Relaxed point defects in Pb2AlPaO6 (R3)

Each is one defect in a periodic cell, named by the atoms that it adds and removes. Nearby atoms may have rearranged, and its site needn't be the most stable one. Unless it was free, the lattice is the bulk crystal's, which may come from another functional.

N in place of one O atom (Al6NO35Pa6Pb12, charge +1), loosely relaxed in r2SCAN:
60
Lattice="5.7768 -6.6705 -4.7184 -2.8884 8.3382 -4.7184 5.7768 6.6705 4.7184" pbc="T T T"
O 1.306 4.162 -5.909
O 4.124 -0.794 -5.834
O 5.874 1.835 -5.825
O 4.364 4.019 -5.795
Pb 5.607 6.627 -5.653
Pb 0.068 6.488 -5.624
Pb 2.902 1.655 -5.5
Al 0.013 3.306 -4.66
Al 8.612 8.158 -4.666
Al 2.862 -1.666 -4.61
Al 5.759 3.329 -4.609
Al 2.881 8.322 -4.645
N 6.136 -5.009 -4.047
O -0.067 4.935 -3.664
O 4.367 -2.311 -3.615
O 2.735 -0.043 -3.562
O 4.377 2.364 -3.593
O 1.487 2.632 -3.602
O 7.197 2.618 -3.567
O 7.39 7.301 -3.624
O 1.586 7.433 -3.595
O -1.417 7.55 -3.644
O 4.363 7.628 -3.648
O 7.433 -2.496 -3.496
O 5.572 4.89 -3.538
Pb 2.906 4.999 -3.284
Pb 5.566 10.033 -3.253
Pb 5.691 0.045 -3.209
Pb 8.632 4.988 -3.191
Pb -0.077 9.969 -3.187
Pa 5.814 -3.365 -2.38
Pa 8.669 1.648 -2.253
Pa 0.003 6.679 -2.288
Pa 5.788 6.671 -2.278
Pa 2.863 11.669 -2.253
Pa 2.804 1.668 -2.188
O 10.171 0.528 -1.166
O 4.437 10.661 -1.158
O 5.881 -1.579 -1.128
O 4.366 0.679 -1.118
O 7.023 0.821 -1.141
O 3.069 3.491 -1.132
O 8.84 3.457 -1.078
O 7.242 5.589 -1.078
O 1.476 5.67 -1.084
O 4.126 5.934 -1.123
O 5.896 8.445 -1.084
Pb -0.179 3.52 -1.003
O 1.269 10.943 -1.028
Pb 5.765 3.325 -0.926
Pb 2.864 8.297 -0.869
O 1.144 1.293 -0.57
Al 2.883 5.021 0.056
O 5.774 1.604 1.111
O 7.38 4.002 1.135
O 4.42 4.399 1.069
O 2.848 6.65 1.061
O 4.438 9.122 1.121
Pb 5.558 6.573 1.337
O 6.108 5.216 3.489

N in place of one O atom (Al6NO35Pa6Pb12, charge +3), loosely relaxed in r2SCAN:
60
Lattice="5.7768 -6.6705 -4.7184 -2.8884 8.3382 -4.7184 5.7768 6.6705 4.7184" pbc="T T T"
N 3.645 2.712 -8.659
Pa 2.913 4.86 -7.115
O 4.465 4.107 -5.885
Pb 0.202 6.42 -5.813
O 4.26 -0.719 -5.717
O 5.981 1.802 -5.746
O 1.435 4.213 -5.699
Pb 5.49 6.531 -5.68
Pb 2.839 1.453 -5.533
Al 8.335 8.094 -4.804
Al -0.002 3.319 -4.662
Al 2.861 8.317 -4.662
Al 2.884 -1.691 -4.648
Al 5.739 3.322 -4.602
O 7.21 7.398 -3.657
O 1.47 7.502 -3.671
O 7.283 -2.563 -3.62
O 2.746 -0.059 -3.568
O 4.285 2.489 -3.638
O 5.562 4.92 -3.568
O 4.304 -2.379 -3.493
O 7.149 2.709 -3.48
O -0.161 4.926 -3.539
O 4.227 7.617 -3.537
Pb 5.374 9.944 -3.452
O 2.878 9.959 -3.548
Pb 5.689 -0.165 -3.384
O 1.325 2.648 -3.368
Pb 2.862 4.834 -3.389
O -1.598 8.113 -3.388
Pb 8.459 4.858 -3.283
Pb 0.255 10.192 -3.199
Pa 8.619 1.641 -2.25
Pa 5.728 6.678 -2.271
Pa -0.009 6.775 -2.323
Pa 2.878 1.642 -2.175
Pa 2.928 11.765 -2.208
Pb -0.07 3.544 -1.371
O 5.907 -1.612 -1.175
O 10.25 0.691 -1.225
O 8.875 3.516 -1.15
O 1.49 5.711 -1.171
O 4.538 10.719 -1.187
O 4.478 0.745 -1.142
O 3.112 3.517 -1.138
O 7.336 5.703 -1.14
O 3.293 13.508 -1.059
O 1.366 10.897 -0.992
O 7.141 0.841 -0.942
Pb 5.687 3.342 -0.922
O 4.247 5.929 -0.904
Pb 2.781 8.299 -0.919
O 5.977 8.392 -0.949
O 1.425 1.207 -0.487
Al 2.852 5.019 0.052
O 7.351 4.05 1.074
O 2.678 6.616 1.105
Pb 5.566 6.76 1.122
O 4.386 9.112 1.086
O 4.262 4.265 1.2

N in place of one O atom (Al6NO35Pa6Pb12, atomic moments summing to 0.7 μB), loosely relaxed in r2SCAN:
60
Lattice="5.7768 -6.6705 -4.7184 -2.8884 8.3382 -4.7184 5.7768 6.6705 4.7184" pbc="T T T"
Pa 2.888 5.077 -6.959
O 5.975 1.83 -5.863
O 4.09 -0.71 -5.824
O 4.325 3.911 -5.838
O 1.189 4.346 -5.819
Pb 2.893 1.72 -5.677
Pb 0.009 6.721 -5.618
Pb 5.826 6.674 -5.625
Al 5.771 3.336 -4.651
Al 8.661 8.272 -4.681
Al 2.891 -1.664 -4.642
Al 0.003 3.345 -4.638
Al 2.891 8.355 -4.636
O 7.371 7.261 -3.668
N 5.477 -5.1 -3.608
O 7.383 -2.641 -3.612
O 4.37 -2.283 -3.578
O 2.667 -0.084 -3.584
O 4.5 2.338 -3.619
O 1.507 2.715 -3.643
O 7.267 2.689 -3.63
O -0.21 4.931 -3.59
O 5.555 4.913 -3.597
O 1.579 7.361 -3.626
O -1.419 7.701 -3.607
O 4.378 7.714 -3.599
Pb 5.776 0.067 -3.231
Pb 2.866 5.011 -3.196
Pb 8.685 4.999 -3.217
Pb 0.031 10.014 -3.22
Pb 5.857 10.013 -3.164
Pa 2.877 1.671 -2.289
Pa 8.673 1.671 -2.269
Pa -0.008 6.661 -2.264
Pa 5.777 6.66 -2.287
Pa 2.904 11.65 -2.289
O 6.034 8.522 -1.172
O 5.997 -1.471 -1.103
O 10.121 0.549 -1.123
O 4.344 0.594 -1.126
O 1.212 0.928 -1.134
O 6.977 0.979 -1.121
O 3.094 3.5 -1.14
O 8.907 3.48 -1.12
O 1.496 5.636 -1.112
O 7.229 5.573 -1.113
O 4.126 5.96 -1.092
O 4.338 10.569 -1.096
O 1.197 10.964 -1.128
Pb 5.787 3.346 -0.914
Pb 2.901 8.33 -0.898
Pb 0.026 3.256 -0.824
Al 2.891 5.009 0.081
O 5.53 1.585 1.118
O 7.385 3.997 1.093
O 4.383 4.361 1.106
O 2.697 6.601 1.135
O 4.504 8.996 1.088
Pb 5.778 6.644 1.464
O 6.004 5.13 3.56

N in place of one O atom (Al6NO35Pa6Pb12, charge +2, atomic moments summing to 0.7 μB), loosely relaxed in r2SCAN:
60
Lattice="5.7768 -6.6705 -4.7184 -2.8884 8.3382 -4.7184 5.7768 6.6705 4.7184" pbc="T T T"
O 4.362 3.975 -5.856
O 1.332 4.159 -5.898
O 4.173 -0.827 -5.82
O 5.918 1.844 -5.815
Pb 0.099 6.506 -5.627
Pb 5.621 6.679 -5.628
Pb 2.868 1.646 -5.494
Al 0.021 3.302 -4.65
Al 8.572 8.053 -4.679
Al 2.867 -1.673 -4.612
Al 5.747 3.327 -4.6
Al 2.875 8.339 -4.642
N 6.076 -5.131 -4.14
O 7.342 7.221 -3.663
O 4.373 -2.378 -3.624
O 2.747 -0.057 -3.558
O 4.382 2.347 -3.598
O 1.487 2.619 -3.585
O 7.201 2.631 -3.559
O -0.045 4.921 -3.628
O -1.476 7.53 -3.646
O 1.566 7.464 -3.601
O 4.359 7.665 -3.633
O 7.415 -2.546 -3.54
O 5.542 4.884 -3.548
Pb 2.877 4.992 -3.257
Pb 5.713 0.114 -3.226
Pb 8.606 4.955 -3.181
Pb 5.602 10.021 -3.21
Pb 0.141 10.062 -3.098
Pa 5.822 -3.325 -2.352
Pa -0.016 6.73 -2.313
Pa 5.761 6.656 -2.272
Pa 2.912 11.69 -2.255
Pa 2.804 1.661 -2.184
Pa 8.678 1.65 -2.234
O 10.143 0.467 -1.154
O 3.082 3.505 -1.16
O 4.466 10.655 -1.156
O 5.868 -1.554 -1.114
O 4.339 0.699 -1.103
O 7.001 0.862 -1.126
O 8.838 3.476 -1.107
Pb -0.159 3.69 -1.067
O 7.261 5.606 -1.089
O 1.462 5.671 -1.103
O 4.124 5.945 -1.083
O 5.933 8.441 -1.085
O 1.256 10.939 -1.066
Pb 5.76 3.323 -0.937
Pb 2.856 8.302 -0.845
O 1.106 1.328 -0.52
Al 2.876 5.015 0.059
O 5.694 1.615 1.128
O 7.396 3.987 1.117
O 4.403 4.377 1.09
O 2.812 6.64 1.082
O 4.45 9.102 1.123
Pb 5.543 6.579 1.298
O 6.156 5.222 3.447
